Relaxed point defects in Al11Pd8 (P3m1)

Each is one defect in a periodic cell, named by the atoms that it adds and removes. Nearby atoms may have rearranged, and its site needn't be the most stable one. Unless it was free, the lattice is the bulk crystal's, which may come from another functional.

One interstitial He atom (Al11HePd8), relaxed in r2SCAN with the lattice free:
20
Lattice="0.0043 -0.0025 -5.1443 4.167 -7.3232 -0.007 -12.5969 7.2728 5.1582" pbc="T T T"
Al -0.046 -0.049 -5.055
Al -2.183 1.185 -3.257
Al 0.017 -2.462 -3.249
He -6.137 3.468 -2.485
Al -2.159 -1.246 -1.762
Pd -0.049 -2.435 -0.724
Pd -6.407 1.094 -0.717
Pd -2.104 1.14 -0.746
Pd -8.429 4.791 -0.725
Al 2.022 -3.727 -0.005
Al -4.252 -0.053 0.002
Al -6.325 3.577 0.039
Pd -4.236 2.371 0.73
Pd -2.169 -1.29 0.881
Pd -8.458 2.358 0.888
Pd -10.505 5.99 0.896
Al -6.354 1.053 1.902
Al -8.44 4.797 1.904
Al -8.495 2.329 3.39
Al -10.53 6.004 3.417
